Relaxed structures from a DFT study of interstitial O in amorphous InGaZnO4

They can include metastable forms and reference structures, such as a clean host or a free molecule. Learned potentials proposed many of the starting structures, and made any amorphous part.

A periodic cell (Ga24In24O97Zn24), relaxed in r2SCAN:
169
Lattice="12.9591 0 0 0 12.9591 0 0 0 12.9591" pbc="T T T"
O 7.564 0.417 0.155
O 10.41 0.605 0.231
Zn 1.183 10.143 0.201
O 3.324 5.809 0.401
In 5.356 6.239 0.435
Zn 11.284 9.782 0.511
In 10.231 2.635 0.585
Zn 8.759 8.309 0.812
In 12.016 6.9 0.965
O 0.461 0.972 1.066
Zn 11.879 12.736 1.061
O 9.654 4.53 1.237
O 7.638 6.813 1.214
O 2.769 9.67 1.16
O 12.643 10.956 1.263
O 6.67 2.566 1.534
O 10.477 8.335 1.559
In 4.331 11.035 1.578
In 2.551 4.287 1.689
O 6.038 9.585 1.666
O 8.938 11.368 1.685
O 3.501 12.929 1.655
Ga 7.088 0.82 1.894
O 4.041 2.932 2.115
Zn 1.641 12.696 2.094
O 0.815 6.997 2.208
O 5.597 5.382 2.294
Ga 7.327 10.785 2.311
O 0.611 3.961 2.441
O 6.171 12.264 2.453
O 10.927 2.516 2.597
Ga 5.671 3.58 2.71
In 2.256 8.361 2.65
Ga 3.679 1.338 2.891
In 12.875 2.031 3.045
O 11.472 6.007 2.953
Ga 7.606 6.301 3.006
O 8.487 0.936 3.087
O 4.119 7.682 3.07
O 11.72 12.6 3.107
Ga 12.563 10.939 3.205
Zn 9.842 12.462 3.192
In 10.136 4.34 3.282
Ga 0.364 5.574 3.284
O 1.412 11.226 3.321
O 1.916 1.293 3.503
O 8.072 4.598 3.625
O 2.816 5.237 3.601
Zn 10.589 7.883 3.617
O 4.19 10.715 3.814
Ga 4.561 6.009 3.878
In 5.475 9.018 3.915
O 11.867 9.428 3.939
O 7.381 9.95 3.916
O 5.072 1.29 4.126
O 8.789 7.303 4.142
O 6.299 6.98 4.157
Zn 5.141 12.316 4.426
O 5.353 4.126 4.5
O 1.912 8.889 4.665
Ga 2.41 10.831 4.908
In 8 1.008 5.033
O 12.882 1.737 5.132
O 0.501 5.487 5.107
O 9.449 12.007 5.13
O 10.772 4.106 5.328
Zn 7.171 4.47 5.316
O 2.983 12.626 5.406
Ga 1.698 1.185 5.473
Zn 8.117 10.638 5.5
O 11.257 7.286 5.562
Ga 7.457 7.654 5.568
In 2.397 4.748 5.662
O 6.743 12.352 5.693
O 4.007 6.28 5.755
In 12.856 8.967 5.764
In 4.856 2.541 5.947
O 2.747 2.704 5.882
Ga 11.776 5.531 5.862
O 0.63 10.959 5.946
O 7.064 2.611 6.015
O 5.96 8.789 6.045
Zn 11.374 2.354 6.145
In 3.011 8.09 6.356
O 9.536 1.413 6.489
O 8.631 8.935 6.478
O 7.081 6.01 6.56
O 3.382 10.167 6.588
Ga 9.924 12.535 6.833
Ga 10.214 8.016 6.913
O 1.115 7.941 7.152
O 1.329 0.442 7.32
O 11.356 9.402 7.271
O 4.821 0.946 7.384
Ga 5.309 5.994 7.377
Ga 0.139 11.921 7.383
In 3.394 12.166 7.432
O 4.781 4.19 7.533
Ga 6.384 12.709 7.472
Zn 8.168 2.38 7.641
O 2.077 5.093 7.75
O 12.055 5.57 7.665
O 11.484 12.713 7.706
O 8.649 11.715 7.936
O 11.996 2.552 8.02
O 4.276 7.466 8.033
In 5.301 9.422 7.999
O 9.581 6.876 8.187
O 5.304 11.465 8.195
Zn 8.072 5.686 8.379
Zn 8.535 9.781 8.355
O 7.173 0.954 8.618
In 0.774 6.542 8.597
Ga 11.754 4.148 8.726
O 8.453 3.833 8.764
Ga 3.317 4.196 8.753
Zn 1.734 1.435 8.947
O 6.275 6.075 9.129
Zn 11.848 9.531 9.128
O 0.114 11.024 9.075
Zn 11.612 1.066 9.223
O 6.992 9.107 9.217
O 3.256 2.463 9.312
O 2.648 12.393 9.386
In 5.154 1.576 9.485
Zn 8.569 12.947 9.601
O 12.248 7.682 9.806
O 9.9 9.305 9.822
O 4.037 9.48 9.804
O 9.844 1.425 9.878
O 0.143 4.7 9.98
O 1.245 3.763 10.23
O 10.629 4.536 10.151
In 10.256 7.068 10.177
In 3.952 7.444 10.161
Ga 9.274 3.152 10.254
O 3.927 5.195 10.258
Ga 1.054 11.988 10.296
O 0.358 0.812 10.415
O 1.937 6.963 10.405
Zn 6.973 7.601 10.381
Zn 5.92 4.694 10.45
O 6.183 2.824 10.706
O 5.033 0.02 10.773
In 3.863 11.264 10.8
O 8.421 6.464 10.861
O 8.189 11.817 11.129
Ga 9.024 10.138 11.199
Zn 0.455 7.618 11.415
Ga 11.888 4.838 11.659
In 2.289 5.081 11.681
O 1.854 11.24 11.725
O 5.404 7.626 11.771
Zn 6.379 12.434 11.93
O 8.774 3.251 12.008
In 0.698 2.066 12.214
O 10.738 6.262 12.237
O 11.871 3.12 12.286
O 7.945 9.103 12.257
O 10.307 10.893 12.291
O 6.517 4.88 12.367
Zn 6.797 2.862 12.527
O 0.339 5.794 12.45
O 5.117 10.977 12.51
Zn 6.016 9.281 12.637
In 8.588 5.413 12.672
O 2.198 3.29 12.791
O 12.823 8.666 12.833
Ga 9.133 12.287 12.926

A periodic cell (Ga24In24O97Zn24), relaxed in HSE06:
169
Lattice="12.9591 0 0 0 12.9591 0 0 0 12.9591" pbc="T T T"
O 7.543 0.42 0.159
Zn 1.189 10.136 0.195
O 10.394 0.608 0.253
O 3.339 5.783 0.379
In 5.362 6.209 0.41
Zn 11.306 9.786 0.5
In 10.252 2.636 0.572
Zn 8.767 8.298 0.807
In 12.035 6.911 0.951
O 0.451 0.979 1.082
Zn 11.869 12.743 1.09
O 9.647 4.505 1.226
O 7.657 6.797 1.214
O 2.753 9.676 1.194
O 12.656 10.958 1.265
O 6.659 2.571 1.545
O 10.494 8.332 1.539
In 4.313 11.032 1.586
In 2.563 4.291 1.677
O 6.014 9.602 1.676
O 8.901 11.378 1.689
O 3.488 12.917 1.671
Ga 7.091 0.83 1.899
O 4.028 2.924 2.103
Zn 1.629 12.7 2.122
O 0.822 7.009 2.206
O 5.576 5.389 2.28
Ga 7.295 10.801 2.316
O 0.636 3.974 2.433
O 6.159 12.287 2.455
O 10.96 2.535 2.577
Ga 5.644 3.59 2.694
In 2.253 8.366 2.674
Ga 3.671 1.336 2.89
O 11.482 6.003 2.926
In 12.896 2.066 3.05
Ga 7.624 6.325 3.01
O 8.474 0.939 3.107
O 4.106 7.702 3.112
O 11.69 12.564 3.109
Ga 12.556 10.927 3.204
Zn 9.815 12.441 3.205
In 10.153 4.34 3.262
Ga 0.37 5.582 3.27
O 1.394 11.235 3.348
O 1.915 1.302 3.507
O 8.112 4.64 3.634
O 2.832 5.231 3.594
Zn 10.601 7.883 3.609
O 4.187 10.723 3.821
Ga 4.562 6.02 3.875
In 5.463 9.029 3.934
O 7.345 9.981 3.925
O 11.878 9.42 3.953
O 5.041 1.29 4.138
O 6.3 6.986 4.146
O 8.78 7.354 4.132
Zn 5.162 12.318 4.411
O 5.359 4.122 4.485
O 1.904 8.891 4.674
Ga 2.398 10.831 4.921
In 8.003 1.013 5.045
O 12.888 1.741 5.121
O 0.512 5.482 5.087
O 9.445 11.997 5.144
O 10.798 4.108 5.301
Zn 7.168 4.466 5.294
O 2.956 12.625 5.427
Ga 1.699 1.193 5.48
Zn 8.13 10.622 5.502
O 11.254 7.272 5.56
Ga 7.452 7.658 5.564
In 2.405 4.758 5.652
O 6.75 12.38 5.698
Ga 11.795 5.528 5.849
O 4 6.291 5.754
In 12.856 8.971 5.777
In 4.851 2.543 5.941
O 2.75 2.719 5.87
O 7.056 2.61 6.011
O 5.964 8.787 6.048
O 0.631 10.946 5.98
Zn 11.379 2.358 6.141
In 3.009 8.092 6.36
O 9.526 1.408 6.487
O 7.08 6.012 6.548
O 8.636 8.919 6.489
O 3.372 10.158 6.586
Ga 9.92 12.535 6.838
Ga 10.217 7.994 6.912
O 1.118 7.928 7.143
O 1.321 0.453 7.329
O 11.359 9.371 7.278
O 4.806 0.955 7.392
Ga 5.316 5.997 7.375
Ga 0.14 11.932 7.392
In 3.388 12.152 7.428
O 4.775 4.202 7.519
Ga 6.352 12.729 7.461
Zn 8.15 2.37 7.646
O 2.082 5.099 7.736
O 12.071 5.565 7.652
O 11.487 12.725 7.688
O 11.976 2.564 8.021
O 4.29 7.468 8.034
In 5.315 9.415 8.004
O 8.68 11.703 7.953
O 5.295 11.453 8.146
O 9.589 6.869 8.202
Zn 8.082 5.669 8.353
Zn 8.547 9.771 8.367
O 7.16 0.94 8.617
In 0.778 6.541 8.587
Ga 3.318 4.202 8.741
Ga 11.763 4.16 8.724
O 8.463 3.821 8.766
Zn 1.749 1.427 8.959
O 6.296 6.061 9.123
Zn 11.842 9.53 9.132
O 0.09 11.046 9.088
Zn 11.611 1.068 9.212
O 6.994 9.097 9.214
O 3.262 2.471 9.303
O 2.645 12.372 9.374
In 5.138 1.561 9.497
Zn 8.565 12.936 9.598
O 12.242 7.672 9.797
O 4.056 9.475 9.807
O 9.846 1.416 9.881
O 9.898 9.303 9.852
O 0.152 4.706 9.972
Ga 9.295 3.145 10.248
O 1.243 3.805 10.22
O 10.643 4.525 10.151
O 3.926 5.202 10.246
In 10.258 7.073 10.185
In 3.947 7.446 10.154
Ga 1.056 11.992 10.296
O 0.378 0.818 10.436
Zn 5.912 4.68 10.444
O 1.944 6.964 10.386
Zn 6.973 7.585 10.376
O 6.149 2.809 10.713
O 5.036 12.943 10.745
In 3.852 11.248 10.801
O 8.442 6.495 10.903
O 8.189 11.819 11.144
Ga 9.02 10.143 11.221
Zn 0.45 7.598 11.398
Ga 11.904 4.837 11.653
In 2.296 5.074 11.671
O 1.858 11.225 11.709
O 5.393 7.614 11.771
Zn 6.366 12.414 11.935
O 8.787 3.247 11.997
In 0.698 2.058 12.239
O 10.764 6.253 12.235
O 11.887 3.122 12.283
O 7.937 9.126 12.281
O 10.295 10.9 12.312
O 6.536 4.873 12.356
O 0.355 5.792 12.441
Zn 6.815 2.853 12.521
O 5.09 10.97 12.516
Zn 6.004 9.276 12.647
In 8.598 5.4 12.674
O 2.188 3.291 12.781
O 12.834 8.662 12.815
Ga 9.118 12.295 12.936

A periodic cell (Ga24In24O97Zn24, charge -1, net moment 1 μB), relaxed in r2SCAN:
169
Lattice="12.9591 0 0 0 12.9591 0 0 0 12.9591" pbc="T T T"
O 7.596 0.413 0.173
O 3.324 5.78 0.281
Zn 1.202 10.093 0.26
In 5.341 6.242 0.388
Zn 12.104 12.637 0.374
In 10.245 2.657 0.537
Zn 11.285 9.8 0.544
O 10.341 0.499 0.63
Zn 8.713 8.62 0.901
In 12.012 6.912 0.952
O 0.429 1.005 1.168
O 7.742 6.93 1.204
O 2.776 9.648 1.221
O 9.652 4.511 1.251
O 8.716 10.84 1.278
O 12.639 11.01 1.286
O 6.665 2.59 1.513
In 2.508 4.307 1.564
O 10.497 8.345 1.563
In 4.308 11.028 1.574
O 3.432 12.907 1.597
O 5.968 9.549 1.697
Ga 7.034 0.842 1.881
O 3.994 2.928 1.993
Zn 1.581 12.67 2.147
O 5.586 5.39 2.237
O 0.818 7.003 2.225
Ga 7.247 10.8 2.308
O 0.599 3.94 2.402
O 6.127 12.279 2.404
O 10.873 2.45 2.644
Ga 5.606 3.585 2.651
In 2.245 8.358 2.702
Zn 10.27 0.471 2.786
Ga 3.667 1.333 2.807
O 11.488 6.008 2.932
Ga 7.678 6.369 2.97
O 8.44 0.858 3.065
In 12.912 1.99 3.064
O 4.106 7.678 3.116
Ga 12.509 11.05 3.244
In 10.156 4.371 3.287
Ga 0.374 5.553 3.265
O 11.903 12.769 3.334
O 1.398 11.185 3.35
O 1.962 1.27 3.53
O 2.836 5.196 3.532
O 8.115 4.671 3.612
Zn 10.645 7.907 3.604
Ga 4.578 5.998 3.842
O 4.192 10.713 3.816
In 5.477 9.015 3.929
O 7.365 10.008 3.925
O 5.068 1.317 4.024
O 11.85 9.5 3.97
O 6.336 6.977 4.114
O 8.828 7.371 4.136
O 5.374 4.119 4.446
Zn 5.072 12.35 4.485
O 1.919 8.88 4.703
Ga 2.432 10.828 4.917
In 8.101 0.861 5.062
O 0.536 5.47 5.085
O 0.017 1.879 5.165
O 9.495 12.06 5.229
O 10.804 4.15 5.311
Zn 7.199 4.444 5.274
Zn 8.509 10.485 5.305
O 3.071 12.614 5.411
Ga 1.761 1.204 5.477
In 2.426 4.73 5.611
O 11.327 7.272 5.56
Ga 7.482 7.625 5.557
O 4.027 6.25 5.72
O 6.657 12.439 5.711
In 12.886 8.982 5.773
In 4.923 2.512 5.892
O 7.117 2.567 5.947
O 2.824 2.707 5.886
Ga 11.848 5.521 5.924
O 5.969 8.716 6.027
O 0.693 10.956 5.995
Zn 11.395 2.41 6.126
In 3.03 8.065 6.363
O 9.583 1.445 6.536
O 7.127 5.989 6.544
O 8.687 8.904 6.454
O 3.428 10.153 6.6
Ga 10.267 7.987 6.904
Ga 9.969 12.556 6.918
O 1.141 7.945 7.176
O 1.429 0.406 7.293
Ga 5.366 6.007 7.344
O 11.368 9.41 7.256
O 4.769 0.991 7.437
Ga 0.192 11.922 7.424
O 4.89 4.18 7.493
In 3.378 12.137 7.472
Ga 6.331 12.772 7.478
Zn 8.171 2.418 7.621
O 2.127 5.08 7.719
O 12.182 5.57 7.714
O 11.567 12.766 7.709
O 12.03 2.641 7.939
In 5.367 9.432 7.94
O 4.303 7.449 7.99
O 8.759 11.741 8.065
O 9.651 6.835 8.16
O 5.297 11.487 8.216
Zn 8.604 9.814 8.33
Zn 8.097 5.716 8.443
O 7.167 0.984 8.625
Ga 3.425 4.212 8.659
In 0.865 6.556 8.654
O 8.415 3.842 8.803
Zn 1.836 1.354 8.945
Ga 12.141 4.147 8.851
Zn 11.586 1.18 9.133
O 6.269 6.122 9.134
O 7.064 9.072 9.12
Zn 11.873 9.522 9.117
O 0.142 11.003 9.082
O 3.22 2.55 9.366
In 5.136 1.617 9.519
O 2.576 12.41 9.492
Zn 8.571 0.027 9.634
O 4.18 9.461 9.74
O 12.313 7.707 9.823
O 9.958 9.28 9.803
O 9.864 1.444 9.918
O 0.297 1.547 10.117
O 10.798 4.482 10.125
O 0.436 4.711 10.129
In 10.354 7.005 10.146
In 4.063 7.439 10.125
Ga 9.378 3.21 10.224
O 3.914 5.203 10.203
Zn 5.97 4.734 10.442
O 2.022 7.087 10.421
Zn 7.109 7.686 10.436
Ga 1.078 11.742 10.457
O 8.487 6.38 10.747
O 5.05 0.016 10.765
O 6.12 2.866 10.758
In 3.953 11.203 10.767
Ga 9.114 10.145 11.171
O 8.225 11.809 11.157
Zn 0.524 7.71 11.432
In 2.209 5.138 11.531
Ga 12.044 4.828 11.627
O 2.023 10.686 11.583
O 0.193 12.858 11.643
O 5.46 7.647 11.769
Zn 6.399 12.455 11.94
O 8.826 3.275 11.981
O 7.986 9.003 12.076
In 0.694 1.961 12.242
O 10.783 6.218 12.21
O 10.434 10.956 12.225
O 11.924 3.14 12.378
O 6.602 4.944 12.357
Zn 6.862 2.939 12.522
O 0.381 5.877 12.51
O 5.174 10.978 12.517
O 2.116 3.348 12.594
In 8.67 5.516 12.68
Zn 6.091 9.292 12.66
O 12.806 8.687 12.86
Ga 9.103 12.195 12.95

A periodic cell (Ga24In24O97Zn24, charge -1, net moment 1 μB), relaxed in HSE06:
169
Lattice="12.9591 0 0 0 12.9591 0 0 0 12.9591" pbc="T T T"
Ga 9.092 12.192 0.002
O 7.582 0.401 0.186
O 3.317 5.762 0.266
Zn 1.217 10.078 0.256
In 5.324 6.206 0.36
Zn 12.105 12.645 0.391
In 10.255 2.659 0.519
Zn 11.312 9.802 0.536
O 10.331 0.508 0.619
In 12.027 6.919 0.943
Zn 8.726 8.63 0.907
O 0.43 1.011 1.173
O 9.641 4.488 1.242
O 7.781 6.926 1.212
O 2.765 9.649 1.259
O 8.7 10.846 1.293
O 12.657 11.013 1.287
O 6.645 2.59 1.516
In 2.51 4.308 1.558
O 10.52 8.347 1.552
In 4.299 11.021 1.588
O 3.429 12.894 1.612
O 5.955 9.563 1.709
Ga 7.037 0.851 1.89
O 3.979 2.925 1.98
O 5.564 5.398 2.218
O 0.822 7.006 2.228
Zn 1.579 12.672 2.165
Ga 7.23 10.811 2.316
O 0.619 3.935 2.402
O 6.126 12.294 2.413
O 10.895 2.46 2.622
Ga 5.581 3.595 2.634
In 2.249 8.347 2.722
Zn 10.266 0.496 2.768
Ga 3.658 1.335 2.802
O 11.497 5.999 2.906
Ga 7.705 6.398 2.978
O 8.435 0.883 3.082
In 12.918 1.993 3.068
O 4.103 7.696 3.157
Ga 12.506 11.052 3.246
In 10.172 4.366 3.267
Ga 0.378 5.548 3.252
O 11.889 12.764 3.312
O 1.385 11.198 3.377
O 1.961 1.274 3.531
O 2.852 5.195 3.524
O 8.157 4.715 3.625
Zn 10.661 7.909 3.598
Ga 4.584 6.007 3.84
O 4.192 10.715 3.823
In 5.477 9.027 3.946
O 7.347 10.031 3.934
O 5.041 1.327 4.028
O 11.851 9.512 3.989
O 6.343 6.983 4.104
O 8.826 7.424 4.136
O 5.381 4.121 4.429
Zn 5.07 12.358 4.481
O 1.912 8.879 4.709
Ga 2.427 10.824 4.926
In 8.103 0.856 5.071
O 0.55 5.459 5.068
O 0.022 1.861 5.156
O 9.485 12.052 5.241
O 10.835 4.146 5.282
Zn 7.199 4.44 5.254
Zn 8.556 10.444 5.28
O 3.063 12.61 5.423
Ga 1.768 1.209 5.478
In 2.439 4.74 5.601
O 11.332 7.259 5.555
Ga 7.479 7.629 5.558
O 4.021 6.261 5.719
O 6.642 12.482 5.714
In 12.89 8.987 5.782
In 4.923 2.515 5.885
O 7.109 2.567 5.943
O 2.831 2.721 5.87
Ga 11.867 5.514 5.908
O 5.976 8.718 6.033
O 0.701 10.942 6.026
Zn 11.407 2.412 6.131
In 3.028 8.067 6.366
O 9.572 1.435 6.532
O 7.125 5.993 6.535
O 8.702 8.888 6.463
O 3.418 10.143 6.598
Ga 10.277 7.961 6.903
Ga 9.967 12.554 6.921
O 1.146 7.928 7.166
O 1.433 0.406 7.296
Ga 5.37 6.013 7.344
O 11.376 9.378 7.261
O 4.751 1.007 7.45
Ga 0.194 11.929 7.433
O 4.883 4.194 7.481
In 3.369 12.123 7.468
Ga 6.295 12.794 7.471
Zn 8.154 2.403 7.625
O 2.13 5.08 7.709
O 12.193 5.563 7.698
O 11.572 12.774 7.69
O 12.024 2.648 7.95
In 5.377 9.429 7.946
O 4.313 7.455 7.99
O 8.8 11.727 8.087
O 9.658 6.831 8.174
O 5.283 11.48 8.173
Zn 8.614 9.803 8.333
Zn 8.104 5.702 8.422
O 7.154 0.969 8.628
Ga 3.427 4.215 8.649
In 0.864 6.549 8.642
O 8.421 3.832 8.801
Ga 12.134 4.156 8.848
Zn 1.853 1.346 8.949
Zn 11.58 1.178 9.126
O 6.285 6.113 9.128
O 7.064 9.071 9.119
Zn 11.867 9.521 9.119
O 0.125 11.019 9.095
O 3.226 2.556 9.362
In 5.12 1.602 9.536
O 2.575 12.394 9.482
Zn 8.57 0.018 9.633
O 4.196 9.46 9.747
O 12.303 7.695 9.814
O 9.954 9.277 9.828
O 9.86 1.443 9.913
O 0.304 1.541 10.137
O 10.801 4.476 10.126
O 0.431 4.72 10.123
In 4.05 7.444 10.118
Ga 9.384 3.206 10.219
O 3.906 5.211 10.194
In 10.347 7.015 10.155
Zn 5.963 4.726 10.436
O 2.02 7.08 10.402
Zn 7.103 7.679 10.436
Ga 1.075 11.752 10.46
O 6.09 2.859 10.763
O 8.5 6.4 10.779
In 3.941 11.192 10.774
O 5.05 12.946 10.751
Ga 9.102 10.146 11.186
O 8.224 11.81 11.17
Zn 0.509 7.685 11.415
In 2.206 5.135 11.52
Ga 12.047 4.83 11.621
O 2.022 10.702 11.583
O 0.194 12.889 11.625
O 5.438 7.633 11.771
O 8.832 3.268 11.974
Zn 6.388 12.43 11.95
O 7.972 9.016 12.091
O 10.797 6.214 12.211
O 10.416 10.949 12.243
In 0.692 1.969 12.264
O 11.93 3.145 12.376
O 6.615 4.945 12.351
Zn 6.87 2.94 12.516
O 0.385 5.875 12.502
O 5.149 10.967 12.526
O 2.106 3.355 12.584
In 8.677 5.518 12.69
Zn 6.074 9.28 12.673
O 12.821 8.679 12.849

A periodic cell (Ga24In24O97Zn24, charge -2), relaxed in r2SCAN:
169
Lattice="12.9591 0 0 0 12.9591 0 0 0 12.9591" pbc="T T T"
O 7.598 0.412 0.15
O 3.328 5.76 0.295
Zn 1.197 10.114 0.274
Zn 12.141 12.649 0.297
In 5.343 6.229 0.381
In 10.245 2.645 0.528
Zn 11.285 9.819 0.546
O 10.346 0.483 0.628
Zn 8.724 8.619 0.894
In 12.022 6.944 0.972
O 0.447 1.021 1.11
O 7.758 6.929 1.206
O 2.778 9.643 1.216
O 9.644 4.5 1.254
O 8.71 10.838 1.26
O 12.631 11.031 1.296
O 6.662 2.583 1.511
In 2.474 4.278 1.55
O 10.502 8.369 1.577
In 4.309 11.024 1.574
O 3.425 12.894 1.6
O 5.966 9.547 1.693
Ga 7.037 0.832 1.859
O 3.983 2.92 1.988
Zn 1.555 12.671 2.108
O 5.593 5.389 2.235
O 0.808 7.035 2.276
Ga 7.248 10.799 2.298
O 0.585 3.956 2.426
O 6.123 12.275 2.385
O 10.867 2.439 2.637
Ga 5.595 3.581 2.64
In 2.251 8.379 2.72
Zn 10.284 0.456 2.758
Ga 3.657 1.323 2.802
O 11.483 6.028 2.928
O 8.441 0.817 3.046
In 12.912 1.982 3.026
Ga 7.69 6.371 2.97
O 4.109 7.682 3.119
In 10.167 4.373 3.278
Ga 0.364 5.567 3.294
Ga 12.511 11.05 3.253
O 1.404 11.184 3.347
O 11.91 12.771 3.359
O 1.952 1.261 3.524
O 2.844 5.186 3.53
O 8.123 4.676 3.612
Zn 10.665 7.888 3.622
Ga 4.576 5.996 3.838
O 4.19 10.707 3.825
In 5.483 9.015 3.935
O 7.372 10.005 3.914
O 5.056 1.308 4.023
O 11.86 9.491 3.987
O 6.343 6.978 4.111
O 8.839 7.377 4.144
O 5.376 4.114 4.439
Zn 5.046 12.349 4.504
O 1.93 8.884 4.727
Ga 2.423 10.832 4.933
In 8.084 0.82 5.038
O 0.538 5.46 5.11
O 0.011 1.906 5.151
O 9.513 12.007 5.223
O 10.804 4.16 5.28
Zn 7.207 4.425 5.267
Zn 8.554 10.427 5.282
O 3.061 12.613 5.424
Ga 1.746 1.212 5.469
In 2.436 4.735 5.617
O 11.362 7.225 5.607
Ga 7.484 7.612 5.561
O 4.038 6.261 5.722
O 6.64 12.422 5.709
In 12.892 8.965 5.793
In 4.93 2.512 5.892
O 7.121 2.555 5.939
O 2.827 2.705 5.88
Ga 11.867 5.459 6.013
O 5.978 8.719 6.032
O 0.688 10.952 6.001
Zn 11.367 2.411 6.089
In 3.029 8.064 6.393
O 9.538 1.387 6.484
O 7.142 5.977 6.537
O 8.693 8.875 6.466
O 3.422 10.163 6.63
Ga 10.277 7.967 6.91
Ga 9.971 12.533 6.912
O 1.139 7.918 7.197
O 1.404 0.428 7.289
Ga 5.386 6.013 7.346
O 11.364 9.403 7.257
O 4.782 0.989 7.426
Ga 0.192 11.917 7.437
O 4.921 4.185 7.485
In 3.363 12.172 7.498
Ga 6.346 12.77 7.48
Zn 8.226 2.413 7.602
O 2.178 5.084 7.729
O 11.554 12.732 7.747
O 12.287 5.367 7.774
O 11.486 2.692 7.944
In 5.356 9.453 7.944
O 4.328 7.459 8.002
O 9.691 6.771 8.137
O 8.739 11.737 8.057
O 5.289 11.505 8.225
Zn 8.598 9.812 8.327
Zn 8.125 5.669 8.438
O 7.18 0.986 8.624
Ga 3.472 4.221 8.672
In 0.85 6.515 8.678
O 8.415 3.803 8.837
Zn 1.779 1.444 8.941
Ga 12.322 3.895 8.976
O 6.304 6.109 9.123
O 7.053 9.07 9.118
Zn 11.863 9.524 9.125
O 0.179 10.968 9.077
Zn 11.608 1.17 9.166
O 3.267 2.55 9.343
In 5.157 1.613 9.514
O 2.529 12.482 9.51
Zn 8.587 0.027 9.637
O 4.162 9.491 9.75
O 12.314 7.713 9.824
O 9.946 9.262 9.78
O 0.249 2.143 9.873
O 9.889 1.386 10.039
In 10.397 6.913 10.118
In 4.06 7.464 10.135
Ga 9.462 3.188 10.213
O 10.877 4.461 10.164
O 0.482 4.848 10.183
O 3.939 5.225 10.214
Zn 5.993 4.731 10.441
O 2.036 7.122 10.441
Zn 7.128 7.667 10.418
Ga 1.017 11.802 10.476
O 8.51 6.365 10.733
O 5.047 0.016 10.764
O 6.098 2.868 10.779
In 3.91 11.235 10.777
O 8.214 11.783 11.147
Ga 9.11 10.119 11.155
Zn 0.523 7.713 11.439
In 2.218 5.146 11.538
O 0.018 12.945 11.5
O 1.995 10.791 11.623
Ga 12.062 4.858 11.673
O 5.466 7.641 11.766
Zn 6.403 12.431 11.923
O 8.844 3.284 11.969
In 0.641 1.964 12.057
O 7.981 8.985 12.071
O 10.788 6.244 12.23
O 10.425 10.935 12.205
O 11.937 3.181 12.436
O 6.621 4.946 12.357
Zn 6.896 2.934 12.513
O 5.162 10.971 12.51
O 2.066 3.34 12.575
O 0.393 5.91 12.57
Zn 6.09 9.291 12.65
In 8.689 5.512 12.673
O 12.812 8.71 12.861
Ga 9.111 12.191 12.926
